Relaxed structures: SrGeV2O8

In SrGeV2O8, every V atom was replaced by As, Nb or Ta. Each began in the structure of SrGeV2O8, and the atoms and the lattice relaxed within its symmetry.

SrGeV2O8 (C2/m), relaxed in r2SCAN (our DFT code):
{"group": "C2/m", "cell": {"a": 8.369, "b": 5.515, "c": 7.156, "beta": 92.83}, "sites": [["Ge", "2c", 0, 0, 0.5], ["O", "4i", 0.1975, 0.5, 0.0772], ["O", "4i", 0.2213, 0, 0.5422], ["O", "8j", 0.0162, 0.2351, 0.3101], ["Sr", "2a", 0, 0, 0], ["V", "4i", 0.1304, 0.5, 0.2898]]}

SrGeV2O8 (C2/m), relaxed in LDA (VASP):
{"group": "C2/m", "cell": {"a": 8.22, "b": 5.507, "c": 7.06, "beta": 93.1}, "sites": [["Ge", "2c", 0, 0, 0.5], ["O", "4i", 0.1988, 0.5, 0.0723], ["O", "4i", 0.2269, 0, 0.5368], ["O", "8j", 0.011, 0.2347, 0.3054], ["Sr", "2a", 0, 0, 0], ["V", "4i", 0.1264, 0.5, 0.2866]]}

SrGeV2O8 (C2/m), relaxed in mBEEF (VASP):
{"group": "C2/m", "cell": {"a": 8.503, "b": 5.498, "c": 7.221, "beta": 91.57}, "sites": [["Ge", "2c", 0, 0, 0.5], ["O", "4i", 0.2007, 0.5, 0.0742], ["O", "4i", 0.2153, 0, 0.552], ["O", "8j", 0.0245, 0.2352, 0.312], ["Sr", "2a", 0, 0, 0], ["V", "4i", 0.137, 0.5, 0.2878]]}

SrGeAs2O8 (C2/m), relaxed in PBEsol (our DFT code):
{"group": "C2/m", "cell": {"a": 7.981, "b": 5.351, "c": 7.397, "beta": 93.67}, "sites": [["As", "4i", 0.1318, 0.5, 0.294], ["Ge", "2c", 0, 0, 0.5], ["O", "4i", 0.1961, 0.5, 0.0848], ["O", "4i", 0.2324, 0, 0.5204], ["O", "8j", 0.0052, 0.2401, 0.3087], ["Sr", "2a", 0, 0, 0]]}

SrGeAs2O8 (C2/m), relaxed in LDA (VASP):
{"group": "C2/m", "cell": {"a": 7.848, "b": 5.341, "c": 7.308, "beta": 94.23}, "sites": [["As", "4i", 0.1276, 0.5, 0.2911], ["Ge", "2c", 0, 0, 0.5], ["O", "4i", 0.1926, 0.5, 0.0792], ["O", "4i", 0.2365, 0, 0.5171], ["O", "8j", 0.0002, 0.2389, 0.6942], ["Sr", "2a", 0, 0, 0]]}

SrGeAs2O8 (C2/m), relaxed in mBEEF (VASP):
{"group": "C2/m", "cell": {"a": 8.09, "b": 5.354, "c": 7.46, "beta": 93.55}, "sites": [["As", "4i", 0.134, 0.5, 0.2947], ["Ge", "2c", 0, 0, 0.5], ["O", "4i", 0.1955, 0.5, 0.0868], ["O", "4i", 0.2264, 0, 0.5278], ["O", "8j", 0.0106, 0.2413, 0.3127], ["Sr", "2a", 0, 0, 0]]}

SrGeNb2O8 (C2/m), relaxed in PBEsol (our DFT code):
{"group": "C2/m", "cell": {"a": 8.739, "b": 5.794, "c": 7.108, "beta": 90.6}, "sites": [["Ge", "2c", 0, 0, 0.5], ["Nb", "4i", 0.1366, 0.5, 0.293], ["O", "4i", 0.2117, 0, 0.5276], ["O", "4i", 0.2143, 0.5, 0.063], ["O", "8j", 0.0155, 0.229, 0.3077], ["Sr", "2a", 0, 0, 0]]}

SrGeNb2O8 (C2/m), relaxed in mBEEF (VASP):
{"group": "C2/m", "cell": {"a": 8.866, "b": 5.781, "c": 7.195, "beta": 90.28}, "sites": [["Ge", "2c", 0, 0, 0.5], ["Nb", "4i", 0.1403, 0.5, 0.2929], ["O", "4i", 0.2056, 0, 0.5391], ["O", "4i", 0.2127, 0.5, 0.0648], ["O", "8j", 0.0223, 0.2296, 0.3117], ["Sr", "2a", 0, 0, 0]]}

SrGeTa2O8 (C2/m), relaxed in PBEsol (our DFT code):
{"group": "C2/m", "cell": {"a": 8.716, "b": 5.798, "c": 7.131, "beta": 90.66}, "sites": [["Ge", "2c", 0, 0, 0.5], ["O", "4i", 0.2114, 0, 0.5274], ["O", "4i", 0.2144, 0.5, 0.0624], ["O", "8j", 0.0153, 0.229, 0.3081], ["Sr", "2a", 0, 0, 0], ["Ta", "4i", 0.136, 0.5, 0.2932]]}

SrGeTa2O8 (C2/m), relaxed in mBEEF (VASP):
{"group": "C2/m", "cell": {"a": 8.845, "b": 5.786, "c": 7.229, "beta": 90.3}, "sites": [["Ge", "2c", 0, 0, 0.5], ["O", "4i", 0.2053, 0, 0.5384], ["O", "4i", 0.2132, 0.5, 0.0646], ["O", "8j", 0.0221, 0.2295, 0.3122], ["Sr", "2a", 0, 0, 0], ["Ta", "4i", 0.1399, 0.5, 0.2934]]}

SrGeTa2O8 (C2/m), held on the lattice of SrGeV2O8, relaxed in r2SCAN (our DFT code):
{"group": "C2/m", "cell": {"a": 8.369, "b": 5.515, "c": 7.155, "beta": 92.83}, "sites": [["Ge", "2c", 0, 0, 0.5], ["O", "4i", 0.2016, 0.5, 0.061], ["O", "4i", 0.2184, 0, 0.5077], ["O", "8j", 0.0034, 0.2316, 0.6934], ["Sr", "2a", 0, 0, 0], ["Ta", "4i", 0.1318, 0.5, 0.2938]]}

SrGeTa2O8 (C2/m), held on the lattice of SrGeV2O8, relaxed in PBEsol (our DFT code):
{"group": "C2/m", "cell": {"a": 8.393, "b": 5.519, "c": 7.119, "beta": 92.29}, "sites": [["Ge", "2c", 0, 0, 0.5], ["O", "4i", 0.2058, 0.5, 0.0608], ["O", "4i", 0.2188, 0, 0.5061], ["O", "8j", 0.0026, 0.2319, 0.6953], ["Sr", "2a", 0, 0, 0], ["Ta", "4i", 0.1332, 0.5, 0.2943]]}

SrGeTa2O8 (C2/m), held on the lattice of SrGeV2O8, relaxed in LDA (VASP):
{"group": "C2/m", "cell": {"a": 8.219, "b": 5.507, "c": 7.06, "beta": 93.11}, "sites": [["Ge", "2c", 0, 0, 0.5], ["O", "4i", 0.2004, 0.5, 0.0535], ["O", "4i", 0.2238, 0, 0.5033], ["O", "8j", 0.0084, 0.2312, 0.6978], ["Sr", "2a", 0, 0, 0], ["Ta", "4i", 0.1286, 0.5, 0.2896]]}

SrGeTa2O8 (C2/m), held on the lattice of SrGeV2O8, relaxed in mBEEF (VASP):
{"group": "C2/m", "cell": {"a": 8.503, "b": 5.496, "c": 7.222, "beta": 91.56}, "sites": [["Ge", "2c", 0, 0, 0.5], ["O", "4i", 0.2072, 0.5, 0.0648], ["O", "4i", 0.2135, 0, 0.5154], ["O", "8j", 0.0047, 0.2321, 0.3085], ["Sr", "2a", 0, 0, 0], ["Ta", "4i", 0.1375, 0.5, 0.2952]]}
